Relaxed structures: Fm-3m PbSe(100) on P6322 BaAl2O4(0001)

6 cells of PbSe(100) on 5 of BaAl2O4(0001), with [01-1] along [1-100]; the film is strained by +3.3% and −0.6% in the plane and −0.2% along its normal. The learned potential PET-MAD placed the film on the substrate, for up to three pairs of terminations. DFT then relaxed up to 6 Å on each side of the interface, with the rest of the substrate held and the rest of the film rigid, and the same atoms of each slab alone.

The interface (50 Al, 25 Ba, 100 O, 48 Pb and 48 Se atoms), relaxed in r2SCAN+rVV10:
271
Lattice="0 8.9779 0 -12.9585 -4.489 0 0 0 57.6" pbc="T T F"
O -10.359 -2.994 6.664
O -12.951 1.495 6.664
O -7.767 1.495 6.664
O -2.584 1.495 6.664
O -5.176 5.984 6.664
Ba -10.371 -0.001 6.923
Ba -5.188 -0.001 6.923
Ba -0.005 -0.001 6.923
Ba -7.78 4.488 6.923
Ba -2.596 4.488 6.923
Al -10.367 -2.992 8.393
Al -7.775 1.497 8.393
Al -2.592 1.497 8.393
Al -5.183 5.986 8.393
Al 0 5.986 8.393
O -12.044 -2.912 8.97
O -9.462 -1.579 8.975
O -12.192 0.008 8.979
O -7.008 0.008 8.979
O -1.825 0.008 8.979
O -9.453 1.577 8.97
O -4.269 1.577 8.97
O -12.054 2.909 8.975
O -6.871 2.909 8.975
O -1.687 2.909 8.975
O -9.6 4.497 8.979
O -4.417 4.497 8.979
O -6.861 6.066 8.97
O -1.678 6.066 8.97
O -4.279 7.398 8.975
Al -7.776 -1.496 9.453
Al -10.368 2.993 9.453
Al -5.184 2.993 9.453
Al -0.001 2.993 9.453
Al -2.593 7.482 9.453
O -7.775 -1.5 11.194
Ba -10.368 0.001 11.193
Ba -5.184 0.001 11.193
Ba -0.001 0.001 11.193
O -10.366 2.989 11.194
O -5.183 2.989 11.194
O 0 2.989 11.194
Ba -7.776 4.49 11.193
Ba -2.592 4.49 11.193
O -2.591 7.478 11.194
Al -7.775 -1.496 12.934
Al -10.367 2.993 12.934
Al -5.183 2.993 12.934
Al 0 2.993 12.934
Al -2.592 7.482 12.934
O -8.686 -2.91 13.412
O -11.278 -1.579 13.412
O -6.095 -1.579 13.412
O -8.544 0 13.412
O -3.361 0 13.412
O -11.278 1.579 13.412
O -6.095 1.579 13.412
O -0.911 1.579 13.412
O -8.686 2.91 13.412
O -3.503 2.91 13.412
O -11.136 4.489 13.412
O -5.952 4.489 13.412
O -0.769 4.489 13.412
O -3.503 6.068 13.412
O -0.911 7.399 13.412
Al -10.367 -2.993 13.889
Al -7.775 1.496 13.889
Al -2.592 1.496 13.889
Al -5.183 5.985 13.889
Al 0 5.985 13.889
O -10.367 -2.993 15.629
Ba -10.367 0 15.629
Ba -5.183 0 15.629
Ba 0 0 15.629
O -7.775 1.496 15.629
O -2.592 1.496 15.629
Ba -7.775 4.489 15.629
Ba -2.592 4.489 15.629
O -5.183 5.985 15.629
O 0 5.985 15.629
Al -10.367 -2.993 17.368
Al -7.775 1.496 17.368
Al -2.592 1.496 17.368
Al -5.183 5.985 17.368
Al 0 5.985 17.368
O -12.047 -2.91 17.845
O -9.455 -1.579 17.845
O -12.19 0 17.845
O -7.006 0 17.845
O -1.823 0 17.845
O -9.455 1.579 17.845
O -4.272 1.579 17.845
O -12.047 2.91 17.845
O -6.864 2.91 17.845
O -1.68 2.91 17.845
O -9.598 4.489 17.845
O -4.415 4.489 17.845
O -6.864 6.068 17.845
O -1.68 6.068 17.845
O -4.272 7.399 17.845
Al -7.775 -1.496 18.323
Al -10.367 2.993 18.323
Al -5.183 2.993 18.323
Al 0 2.993 18.323
Al -2.592 7.482 18.323
O -7.775 -1.496 20.062
Ba -10.367 0 20.062
Ba -5.183 0 20.062
Ba 0 0 20.062
O -10.367 2.993 20.062
O -5.183 2.993 20.062
O 0 2.993 20.062
Ba -7.775 4.489 20.062
Ba -2.592 4.489 20.062
O -2.592 7.482 20.062
Al -7.775 -1.496 21.801
Al -10.367 2.993 21.801
Al -5.183 2.993 21.801
Al 0 2.993 21.801
Al -2.592 7.482 21.801
O -8.686 -2.91 22.279
O -11.278 -1.579 22.279
O -6.095 -1.579 22.279
O -8.544 0 22.279
O -3.361 0 22.279
O -11.278 1.579 22.279
O -6.095 1.579 22.279
O -0.911 1.579 22.279
O -8.686 2.91 22.279
O -3.503 2.91 22.279
O -11.136 4.489 22.279
O -5.952 4.489 22.279
O -0.769 4.489 22.279
O -3.503 6.068 22.279
O -0.911 7.399 22.279
Al -10.352 -2.995 22.768
Al -7.791 1.488 22.765
Al -2.604 1.503 22.799
Al -5.16 5.981 22.773
Al 0 5.979 22.761
Ba -10.406 0.046 24.411
Ba -7.758 4.647 24.361
O -10.132 -3.019 24.506
Ba -5.241 0.133 24.495
Ba -0.055 0.197 24.476
O -12.945 1.216 24.484
O -7.928 1.266 24.494
Ba -2.536 4.562 24.461
O -4.965 5.839 24.51
O -2.647 1.509 24.58
O -6.814 3.067 26.125
O -6.956 6.524 26.139
Al -10.352 -2.775 26.221
O -12.056 -2.466 26.192
Al -7.848 1.681 26.184
O -12.005 3.107 26.216
Al -5.252 6.181 26.193
Al -0.021 6.154 26.165
Al -2.646 1.729 26.36
O -1.711 6.408 26.483
O -4.352 -1.346 26.637
O -9.474 -1.319 26.742
O -1.607 3.105 26.673
O -9.494 1.905 26.753
O -4.355 1.925 26.791
O -7.061 0.298 26.946
O -12.215 0.328 27.039
Al -12.896 -1.29 27.103
Al -7.763 -1.304 27.102
O -1.996 0.256 27.056
Al -10.573 3.227 27.138
O -9.798 4.784 27.087
Al -5.459 3.229 27.152
O -4.798 4.823 27.196
Al -2.689 7.636 27.172
Pb -10.108 0.335 28.639
Pb -5.294 0.396 28.724
Se -6.903 2.891 29.306
Se -11.903 -1.804 29.424
Se -11.461 2.906 29.441
Se -7.347 -1.67 29.478
Pb -0.985 0.556 29.508
Pb -9.23 4.957 29.542
Se -2.931 7.317 29.61
Se -2.996 2.866 29.721
Pb -1.026 4.984 29.692
Pb -5.022 5.148 29.712
Pb -11.58 -1.61 32.621
Se -9.469 0.539 32.58
Se -0.809 0.515 32.578
Se -5.147 0.552 32.576
Pb -11.523 2.844 32.604
Pb -7.196 2.777 32.563
Pb -3.027 2.768 32.569
Se -9.44 5.07 32.614
Se -0.799 5.085 32.572
Pb -7.332 -1.557 32.656
Se -5.16 5.027 32.706
Pb -2.971 7.405 32.704
Se -11.604 -1.666 35.648
Se -7.285 -1.666 35.648
Pb -9.445 0.578 35.648
Pb -5.125 0.578 35.648
Pb -0.806 0.578 35.648
Se -11.604 2.823 35.648
Se -7.285 2.823 35.648
Se -2.965 2.823 35.648
Pb -9.445 5.067 35.648
Pb -5.125 5.067 35.648
Pb -0.806 5.067 35.648
Se -2.965 7.311 35.648
Pb -11.604 -1.666 38.716
Pb -7.285 -1.666 38.716
Se -9.445 0.578 38.716
Se -5.125 0.578 38.716
Se -0.806 0.578 38.716
Pb -11.604 2.823 38.716
Pb -7.285 2.823 38.716
Pb -2.965 2.823 38.716
Se -9.445 5.067 38.716
Se -5.125 5.067 38.716
Se -0.806 5.067 38.716
Pb -2.965 7.311 38.716
Se -11.604 -1.666 41.783
Se -7.285 -1.666 41.783
Pb -9.445 0.578 41.783
Pb -5.125 0.578 41.783
Pb -0.806 0.578 41.783
Se -11.604 2.823 41.783
Se -7.285 2.823 41.783
Se -2.965 2.823 41.783
Pb -9.445 5.067 41.783
Pb -5.125 5.067 41.783
Pb -0.806 5.067 41.783
Se -2.965 7.311 41.783
Pb -11.604 -1.666 44.85
Pb -7.285 -1.666 44.85
Se -9.445 0.578 44.85
Se -5.125 0.578 44.85
Se -0.806 0.578 44.85
Pb -11.604 2.823 44.85
Pb -7.285 2.823 44.85
Pb -2.965 2.823 44.85
Se -9.445 5.067 44.85
Se -5.125 5.067 44.85
Se -0.806 5.067 44.85
Pb -2.965 7.311 44.85
Se -11.609 -1.678 48.044
Se -7.29 -1.678 48.044
Se -11.609 2.811 48.044
Se -7.29 2.811 48.044
Se -2.97 2.811 48.044
Se -2.97 7.3 48.044
Pb -9.448 0.574 48.063
Pb -5.129 0.574 48.063
Pb -0.809 0.574 48.063
Pb -9.448 5.063 48.063
Pb -5.129 5.063 48.063
Pb -0.809 5.063 48.063
Pb -11.612 -1.651 50.907
Pb -7.293 -1.651 50.907
Se -9.45 0.569 50.944
Se -5.131 0.569 50.944
Se -0.811 0.569 50.944
Pb -11.612 2.837 50.907
Pb -7.293 2.837 50.907
Pb -2.973 2.837 50.907
Se -9.45 5.058 50.944
Se -5.131 5.058 50.944
Se -0.811 5.058 50.944
Pb -2.973 7.327 50.907

The strained slab of Fm-3m PbSe(100) alone (48 Pb and 48 Se atoms), relaxed in r2SCAN+rVV10:
96
Lattice="0 8.9779 0 -12.9585 -4.489 0 0 0 34.56" pbc="T T F"
Se -7.299 -1.559 6.589
Se -11.626 -1.546 6.59
Pb -9.468 0.451 6.611
Pb -5.143 0.454 6.613
Pb -0.828 0.452 6.615
Se -11.621 2.929 6.594
Se -7.304 2.939 6.585
Se -2.978 2.932 6.587
Pb -9.466 4.94 6.615
Pb -5.146 4.94 6.612
Pb -0.826 4.939 6.612
Se -2.983 7.428 6.588
Pb -11.622 -1.642 9.483
Pb -7.308 -1.639 9.48
Se -9.465 0.639 9.486
Se -5.144 0.642 9.487
Se -0.824 0.635 9.488
Pb -2.984 2.848 9.478
Pb -11.623 2.851 9.482
Pb -7.304 2.85 9.482
Se -9.463 5.128 9.488
Se -5.141 5.127 9.487
Se -0.825 5.129 9.485
Pb -2.983 7.34 9.481
Se -11.621 -1.659 12.679
Se -7.302 -1.659 12.679
Pb -9.461 0.586 12.679
Pb -5.142 0.585 12.679
Pb -0.823 0.585 12.679
Se -11.621 2.83 12.679
Se -7.302 2.83 12.679
Se -2.982 2.83 12.679
Pb -9.461 5.074 12.679
Pb -5.142 5.074 12.679
Pb -0.823 5.074 12.679
Se -2.982 7.319 12.679
Pb -11.621 -1.659 15.746
Pb -7.302 -1.659 15.746
Se -9.461 0.586 15.746
Se -5.142 0.585 15.746
Se -0.823 0.585 15.746
Pb -11.621 2.83 15.746
Pb -7.302 2.83 15.746
Pb -2.982 2.83 15.746
Se -9.461 5.074 15.746
Se -5.142 5.074 15.746
Se -0.823 5.074 15.746
Pb -2.982 7.319 15.746
Se -11.621 -1.659 18.814
Se -7.302 -1.659 18.814
Pb -9.461 0.586 18.814
Pb -5.142 0.585 18.814
Pb -0.823 0.585 18.814
Se -11.621 2.83 18.814
Se -7.302 2.83 18.814
Se -2.982 2.83 18.814
Pb -9.461 5.074 18.814
Pb -5.142 5.074 18.814
Pb -0.823 5.074 18.814
Se -2.982 7.319 18.814
Pb -11.621 -1.659 21.881
Pb -7.302 -1.659 21.881
Se -9.461 0.586 21.881
Se -5.142 0.585 21.881
Se -0.823 0.585 21.881
Pb -11.621 2.83 21.881
Pb -7.302 2.83 21.881
Pb -2.982 2.83 21.881
Se -9.461 5.074 21.881
Se -5.142 5.074 21.881
Se -0.823 5.074 21.881
Pb -2.982 7.319 21.881
Se -11.626 -1.67 25.074
Se -7.307 -1.67 25.074
Pb -9.465 0.582 25.094
Pb -5.146 0.582 25.094
Pb -0.826 0.582 25.094
Se -11.626 2.819 25.074
Se -7.307 2.819 25.074
Se -2.987 2.819 25.074
Pb -9.465 5.071 25.094
Pb -5.146 5.071 25.094
Pb -0.826 5.07 25.094
Se -2.987 7.308 25.074
Pb -11.629 -1.644 27.938
Pb -7.309 -1.644 27.938
Pb -11.629 2.845 27.938
Pb -7.309 2.845 27.938
Pb -2.99 2.845 27.938
Pb -2.99 7.334 27.938
Se -9.467 0.577 27.975
Se -5.148 0.577 27.975
Se -0.828 0.576 27.975
Se -9.467 5.065 27.975
Se -5.148 5.066 27.975
Se -0.828 5.066 27.975

The interface (50 Al, 25 Ba, 100 O, 48 Pb and 48 Se atoms), relaxed in r2SCAN+rVV10:
271
Lattice="0 8.9779 0 -12.9585 -4.489 0 0 0 57.6" pbc="T T F"
Al -10.374 -2.994 6.653
Al -7.782 1.495 6.653
Al -2.599 1.495 6.653
Al -5.19 5.984 6.653
Al -0.007 5.984 6.653
O -12.04 -2.897 6.863
O -9.459 -1.601 6.883
O -12.217 0.004 6.871
O -7.034 0.004 6.871
O -1.85 0.004 6.871
O -9.448 1.592 6.863
O -4.264 1.592 6.863
O -12.05 2.888 6.883
O -6.867 2.888 6.883
O -1.684 2.888 6.883
O -9.625 4.493 6.871
O -4.442 4.493 6.871
O -6.856 6.081 6.863
O -1.673 6.081 6.863
O -4.275 7.376 6.883
Al -7.78 -1.498 7.303
Al -10.372 2.991 7.303
Al -5.188 2.991 7.303
Al -0.005 2.991 7.303
Al -2.597 7.48 7.303
Ba -10.371 -0.001 9.037
Ba -5.188 -0.001 9.037
Ba -0.004 -0.001 9.037
Ba -7.78 4.488 9.037
Ba -2.596 4.488 9.037
O -12.954 -1.499 9.053
O -7.771 -1.499 9.053
O -10.363 2.99 9.053
O -5.179 2.99 9.053
O -2.587 7.479 9.053
Al -7.775 -1.496 10.792
Al -10.367 2.993 10.792
Al -5.183 2.993 10.792
Al 0 2.993 10.792
Al -2.592 7.482 10.792
O -8.686 -2.91 11.269
O -11.278 -1.579 11.269
O -6.095 -1.579 11.269
O -8.544 0 11.269
O -3.361 0 11.269
O -11.278 1.579 11.269
O -6.095 1.579 11.269
O -0.911 1.579 11.269
O -8.686 2.91 11.269
O -3.503 2.91 11.269
O -11.136 4.489 11.269
O -5.952 4.489 11.269
O -0.769 4.489 11.269
O -3.503 6.068 11.269
O -0.911 7.399 11.269
Al -10.367 -2.993 11.746
Al -7.775 1.496 11.746
Al -2.592 1.496 11.746
Al -5.183 5.985 11.746
Al 0 5.985 11.746
O -10.367 -2.993 13.486
Ba -10.367 0 13.486
Ba -5.183 0 13.486
Ba 0 0 13.486
O -7.775 1.496 13.486
O -2.592 1.496 13.486
Ba -7.775 4.489 13.486
Ba -2.592 4.489 13.486
O -5.183 5.985 13.486
O 0 5.985 13.486
Al -10.367 -2.993 15.225
Al -7.775 1.496 15.225
Al -2.592 1.496 15.225
Al -5.183 5.985 15.225
Al 0 5.985 15.225
O -12.047 -2.91 15.702
O -9.455 -1.579 15.702
O -12.19 0 15.702
O -7.006 0 15.702
O -1.823 0 15.702
O -9.455 1.579 15.702
O -4.272 1.579 15.702
O -12.047 2.91 15.702
O -6.864 2.91 15.702
O -1.68 2.91 15.702
O -9.598 4.489 15.702
O -4.415 4.489 15.702
O -6.864 6.068 15.702
O -1.68 6.068 15.702
O -4.272 7.399 15.702
Al -7.775 -1.496 16.18
Al -10.367 2.993 16.18
Al -5.183 2.993 16.18
Al 0 2.993 16.18
Al -2.592 7.482 16.18
O -7.775 -1.496 17.919
Ba -10.367 0 17.919
Ba -5.183 0 17.919
Ba 0 0 17.919
O -10.367 2.993 17.919
O -5.183 2.993 17.919
O 0 2.993 17.919
Ba -7.775 4.489 17.919
Ba -2.592 4.489 17.919
O -2.592 7.482 17.919
Al -7.775 -1.496 19.658
Al -10.367 2.993 19.658
Al -5.183 2.993 19.658
Al 0 2.993 19.658
Al -2.592 7.482 19.658
O -8.686 -2.91 20.136
O -11.278 -1.579 20.136
O -6.095 -1.579 20.136
O -8.544 0 20.136
O -3.361 0 20.136
O -11.278 1.579 20.136
O -6.095 1.579 20.136
O -0.911 1.579 20.136
O -8.686 2.91 20.136
O -3.503 2.91 20.136
O -11.136 4.489 20.136
O -5.952 4.489 20.136
O -0.769 4.489 20.136
O -3.503 6.068 20.136
O -0.911 7.399 20.136
Al -10.367 -2.993 20.613
Al -7.775 1.496 20.613
Al -2.592 1.496 20.613
Al -5.183 5.985 20.613
Al 0 5.985 20.613
Ba -10.38 0.026 22.321
Ba -5.174 0.017 22.348
O -7.811 1.522 22.336
Ba -7.806 4.489 22.336
Ba -2.595 4.515 22.32
O -10.433 -3.02 22.352
Ba -0.022 0.015 22.373
O -12.86 1.419 22.37
O -2.664 1.433 22.356
O -5.041 6.035 22.362
Al -10.408 -2.944 24.089
Al -7.805 1.542 24.062
Al -2.644 1.538 24.101
Al -5.175 6.021 24.103
Al -0.013 5.993 24.123
O -1.7 2.981 24.414
O -6.906 6.12 24.357
O -1.743 6.152 24.392
O -9.475 -1.512 24.465
O -7.034 0.042 24.512
O -9.484 1.624 24.547
O -6.902 2.963 24.514
O -12.066 -2.826 24.63
O -1.879 0.06 24.641
O -4.311 1.638 24.632
O -12.048 2.931 24.591
O -9.654 4.541 24.608
O -4.499 4.511 24.674
O -4.294 7.388 24.781
O -12.301 0.054 24.851
Al -7.791 -1.478 24.984
Al -10.371 3.023 25.141
Al -5.271 3.009 25.164
Al -0.115 2.995 25.188
Al -2.568 7.508 25.163
Ba -2.602 4.576 26.537
Ba -12.953 -4.475 26.617
Ba -10.153 0.073 26.646
Ba -7.784 4.667 26.559
O -7.753 -1.569 26.709
Ba -5.439 0.05 26.68
O -0.488 2.731 26.885
O -10.265 2.98 26.892
O -5.452 2.955 26.909
O -2.203 7.283 26.869
Pb -0.955 2.839 29.219
Pb -1.795 7.344 29.24
Se -12.206 0.794 29.328
Se -7.852 0.872 29.296
Pb -10.106 2.858 29.271
Pb -5.583 2.859 29.272
Se -3.486 0.801 29.375
Se -3.694 5.3 29.55
Se -12.017 -3.681 29.618
Se -7.867 5.193 29.719
Pb -9.872 -1.695 29.767
Pb -5.875 -1.705 29.758
Pb -12.237 0.749 32.438
Se -10.004 -1.48 32.525
Se -5.718 -1.491 32.522
Pb -3.494 0.75 32.452
Pb -7.86 0.82 32.477
Se -1.359 2.978 32.524
Se -1.412 7.464 32.52
Pb -12.254 -3.871 32.602
Se -10.045 2.963 32.569
Se -5.677 2.969 32.575
Pb -3.478 5.107 32.58
Pb -7.861 5.041 32.656
Se -12.184 -3.776 35.621
Pb -10.025 -1.531 35.621
Pb -5.705 -1.531 35.621
Se -12.184 0.713 35.621
Se -7.865 0.713 35.621
Se -3.546 0.713 35.621
Pb -10.025 2.958 35.621
Pb -5.705 2.958 35.621
Pb -1.386 2.958 35.621
Se -7.865 5.202 35.621
Se -3.546 5.202 35.621
Pb -1.386 7.447 35.621
Pb -12.184 -3.776 38.688
Se -10.025 -1.531 38.688
Se -5.705 -1.531 38.688
Pb -12.184 0.713 38.688
Pb -7.865 0.713 38.688
Pb -3.546 0.713 38.688
Se -10.025 2.958 38.688
Se -5.705 2.958 38.688
Se -1.386 2.958 38.688
Pb -7.865 5.202 38.688
Pb -3.546 5.202 38.688
Se -1.386 7.447 38.688
Se -12.184 -3.776 41.755
Pb -10.025 -1.531 41.755
Pb -5.705 -1.531 41.755
Se -12.184 0.713 41.755
Se -7.865 0.713 41.755
Se -3.546 0.713 41.755
Pb -10.025 2.958 41.755
Pb -5.705 2.958 41.755
Pb -1.386 2.958 41.755
Se -7.865 5.202 41.755
Se -3.546 5.202 41.755
Pb -1.386 7.447 41.755
Pb -12.184 -3.776 44.822
Se -10.025 -1.531 44.822
Se -5.705 -1.531 44.822
Pb -12.184 0.713 44.822
Pb -7.865 0.713 44.822
Pb -3.546 0.713 44.822
Se -10.025 2.958 44.822
Se -5.705 2.958 44.822
Se -1.386 2.958 44.822
Pb -7.865 5.202 44.822
Pb -3.546 5.202 44.822
Se -1.386 7.447 44.822
Se -12.19 -3.787 48.016
Pb -10.028 -1.535 48.035
Pb -5.709 -1.535 48.035
Se -12.19 0.702 48.016
Se -7.87 0.702 48.016
Se -3.551 0.702 48.016
Pb -10.028 2.954 48.035
Pb -5.709 2.954 48.035
Pb -1.389 2.954 48.035
Se -7.87 5.191 48.016
Se -3.551 5.191 48.016
Pb -1.389 7.443 48.035
Pb -12.192 -3.761 50.879
Se -10.031 -1.54 50.916
Se -5.711 -1.54 50.916
Pb -12.192 0.728 50.879
Pb -7.873 0.728 50.879
Pb -3.553 0.728 50.879
Se -10.031 2.949 50.916
Se -5.711 2.949 50.916
Se -1.392 2.949 50.916
Pb -7.873 5.217 50.879
Pb -3.553 5.217 50.879
Se -1.392 7.438 50.916
